Relaxed structures from a DFT study of HBr adsorbed on hydroxylated β-Ga2O3(010), with 5.8 terminal OH and 5.8 bridging OH per nm²

They can include metastable forms and reference structures, such as a clean host or a free molecule. Learned potentials proposed many of the starting structures, and made any amorphous part.

A slab (BrGa48H33O88), relaxed in r2SCAN+rVV10 with the first 64 atoms held:
170
Lattice="11.595 0 0 -2.9132 11.8541 0 0 0 29" pbc="T T F"
H 0.086 2.013 5
H 5.877 2.017 5.003
H 3.481 5.823 5.08
H 9.279 5.826 5.08
H 0.776 6.104 5.14
H 6.575 6.106 5.142
H 3.143 9.469 5.338
H 8.938 9.467 5.337
O 2.661 6.245 5.365
O 8.458 6.245 5.366
O -0.102 5.953 5.536
O 5.697 5.956 5.538
O 2.764 10.25 5.752
O 8.56 10.249 5.751
O -0.211 1.915 5.909
O 5.583 1.913 5.912
H -0.789 7.461 6.334
H 5.008 7.463 6.335
H 4.661 0.448 6.402
H 10.461 0.448 6.402
H -1.98 11.414 6.382
H 3.818 11.414 6.382
H 4.384 3.201 6.571
H 10.173 3.206 6.567
Ga 0.117 4.928 7.009
Ga 5.914 4.929 7.009
Ga 2.827 6.977 6.999
Ga 8.624 6.977 7
O 1.466 0.061 7.066
O 7.263 0.061 7.067
O -1.32 7.886 7.054
O 4.476 7.888 7.054
O 1.3 11.826 7.138
O 7.098 11.827 7.137
O 1.547 3.789 7.156
O 7.344 3.789 7.156
O 4.306 3.982 7.152
O 10.102 3.982 7.155
O 1.374 8.075 7.207
O 7.172 8.075 7.207
Ga 1.709 9.922 7.244
Ga 7.506 9.922 7.244
Ga 1.116 1.959 7.26
Ga 6.912 1.959 7.261
Ga 2.921 4.041 8.534
Ga 8.717 4.042 8.535
Ga 4.236 1.048 8.644
Ga 10.034 1.049 8.644
O 2.686 2.036 8.598
O 8.483 2.036 8.598
O 0.06 5.902 8.586
O 5.857 5.903 8.587
O 2.857 5.961 8.554
O 8.654 5.961 8.554
Ga -0.029 7.827 8.558
Ga 5.768 7.827 8.558
O 0.17 9.835 8.603
O 5.967 9.835 8.604
Ga -1.381 10.825 8.586
Ga 4.416 10.825 8.587
O 2.834 9.941 8.747
O 8.632 9.941 8.747
O 0.025 1.931 8.768
O 5.823 1.93 8.769
O 9.948 3.978 10.048
O -1.291 7.876 10.043
O 4.51 7.88 10.042
O 1.546 3.85 10.133
O 7.336 3.851 10.132
O 4.144 3.983 10.066
Ga -0.029 4.835 10.066
Ga 5.755 4.842 10.076
Ga 2.902 7.002 10.071
Ga 8.698 7 10.076
O 1.332 8.008 10.134
O 7.129 8.01 10.141
O 4.279 0.046 10.185
O 10.07 0.048 10.187
Ga 1.334 1.876 10.214
Ga 7.122 1.871 10.221
Ga 1.551 9.989 10.212
Ga 7.348 9.991 10.21
O -1.403 11.817 10.152
O 4.398 11.818 10.158
Ga 8.772 4.047 11.547
O 2.778 2.055 11.642
Ga 2.989 4.051 11.606
O 0.034 5.887 11.574
O 5.836 5.894 11.585
O 2.813 5.972 11.592
O 8.605 5.958 11.599
Ga -0.113 7.807 11.563
Ga 5.678 7.815 11.568
O 0.097 9.791 11.636
O 5.897 9.805 11.649
Ga 4.353 1.062 11.728
Ga 10.149 1.074 11.72
O 0.168 1.935 11.736
O 5.964 1.934 11.744
O 8.568 2.07 11.666
O 2.72 9.932 11.736
O 8.508 9.936 11.74
Ga -1.47 10.8 11.698
Ga 4.325 10.813 11.712
O 10.06 4.013 13.024
O -1.399 7.824 13.022
O 4.402 7.864 13.023
O 4.224 4.031 13.088
Ga 0.078 4.853 13.082
Ga 5.811 4.893 13.116
Ga 2.816 6.974 13.129
Ga 8.601 6.959 13.144
O 4.29 0.016 13.235
O 10.075 0.047 13.248
Ga 1.444 1.884 13.219
O 1.635 3.904 13.161
O 7.393 3.917 13.182
O 1.257 7.962 13.153
O 7.055 7.95 13.164
Ga 1.459 9.955 13.226
Ga 7.246 9.964 13.222
O -1.428 11.813 13.24
Ga 7.191 1.893 13.266
O 4.376 11.831 13.262
Ga 8.904 4.024 14.467
Ga -0.286 7.863 14.525
Ga 5.512 7.86 14.54
O 0.045 2.036 14.611
O 2.807 2.109 14.575
O 8.606 2.188 14.638
O 0.062 5.933 14.59
O 5.933 5.973 14.621
O 0.05 9.706 14.578
O 5.865 9.71 14.592
O 5.841 1.955 14.665
Ga 3.103 3.99 14.674
O 8.703 5.894 14.694
O 2.848 5.952 14.681
O 2.757 9.894 14.739
O 8.553 9.889 14.722
Ga 4.234 1.004 14.806
Ga 10.054 1.052 14.792
Ga -1.393 10.814 14.8
Ga 4.405 10.803 14.81
H 5.689 2.78 15.182
H 5.47 5.474 15.341
H 0.705 5.644 15.266
H 0.496 2.287 15.439
H 9.257 6.395 15.373
H 3.373 6.455 15.371
H 8.021 10.236 15.465
H 2.22 10.311 15.458
O 4.621 4.033 15.828
O -1.323 7.522 16.021
O 4.467 7.544 16.036
O 10.257 0.147 16.337
O 9.797 4.007 16.309
O 1.534 11.817 16.268
H -0.844 4.25 16.409
O -1.27 11.564 16.426
O 4.594 11.559 16.43
H -1.682 8.297 16.461
H 4.106 8.321 16.471
H 6.687 0.122 16.722
H 0.669 11.687 16.692
H 6.457 11.801 16.691
H 0.786 0.013 16.756
H 9.684 3.172 16.783
Br 1.416 4.026 16.787
H 4.368 4.011 16.756
